Relaxed point defects in As2Te3 (C2/m)

Each is one defect in a periodic cell, named by the atoms that it adds and removes. Nearby atoms may have rearranged, and its site needn't be the most stable one. Unless it was free, the lattice is the bulk crystal's, which may come from another functional.

One interstitial B atom (As20BTe30, charge +2, atomic moments summing to 0.6 μB), loosely relaxed in r2SCAN+rVV10:
51
Lattice="-0.859 0 9.9575 7.312 -10.0561 0.0209 7.312 10.0561 0.0209" pbc="T T T"
Te 5.432 -5.991 0.35
Te 5.426 -2.053 0.354
Te 12.739 0.042 0.384
Te 5.419 1.967 0.368
Te 5.294 6.036 0.467
As 9.076 -4.022 1.074
As 2.89 -2.073 1.419
As 10.226 0.135 1.449
As 2.903 1.871 1.439
As 10.206 4.075 1.427
B 10.926 -4.023 2.006
Te 7.513 4.039 2.692
Te 7.507 8.021 2.704
Te 7.559 -8.016 2.882
Te 7.563 -0.035 2.871
Te 11.119 -2.134 3.29
Te 3.81 4.141 3.267
Te 3.643 -4.031 3.387
Te 7.363 -4.022 3.377
Te 3.661 0.005 3.378
Te 10.975 2.001 3.391
As 1.168 -0.059 4.224
As 8.482 2.061 4.232
As 8.463 6.027 4.222
As 8.752 -6.132 4.441
As 8.75 -1.911 4.442
As 5.359 -6.037 5.803
As 5.358 -2 5.798
As 12.711 -0.052 5.808
As 5.398 2.058 5.782
As 5.357 6.03 5.827
Te 10.198 -0.008 6.543
Te 2.884 2.021 6.526
Te 10.174 -4.023 6.622
Te 2.864 -1.994 6.559
Te 10.175 4.007 6.58
Te 6.362 -8.072 7.263
Te 6.344 -4.017 7.28
Te 6.359 0.025 7.265
Te 6.352 4.02 7.326
Te 6.357 8.038 7.325
As 3.602 -4.02 8.506
As 10.913 -1.97 8.595
As 3.655 -0.078 8.63
As 10.976 2.089 8.641
As 3.595 3.975 8.576
Te 8.284 -1.872 9.447
Te 8.279 -6.174 9.452
Te 1.105 -0.031 9.623
Te 8.422 2.036 9.632
Te 8.409 6.035 9.626
